Relaxed point defects in TeNb6Bi (P4mm)

Each is one defect in a periodic cell, named by the atoms that it adds and removes. Nearby atoms may have rearranged, and its site needn't be the most stable one. Unless it was free, the lattice is the bulk crystal's, which may come from another functional.

One interstitial H atom (Bi2HNb12Te2), relaxed in r2SCAN with the lattice free:
17
Lattice="-3.4537 -3.4523 0.0292 -3.3314 0 -14.4629 0.2447 0 -28.9841" pbc="T T T"
Nb -4.726 -1.728 -41.67
Nb -3.034 -0.006 -40.112
Nb -4.792 -1.728 -38.563
Nb -3.155 -0.047 -36.897
Nb -4.872 -1.728 -35.248
Nb -6.602 -3.446 -33.774
Bi -4.853 -1.728 -32.068
Te -3.133 -0.002 -28.676
Nb -4.851 -1.728 -27.17
Nb -6.61 -3.45 -25.591
Nb -4.948 -1.728 -24.05
H -2.499 -1.728 -22.467
Nb -3.27 -0.009 -19.311
Bi -4.986 -1.728 -17.573
Te -3.255 -0.002 -14.184
Nb -3.4 -3.409 -7.913
Nb -1.694 -1.728 -6.325
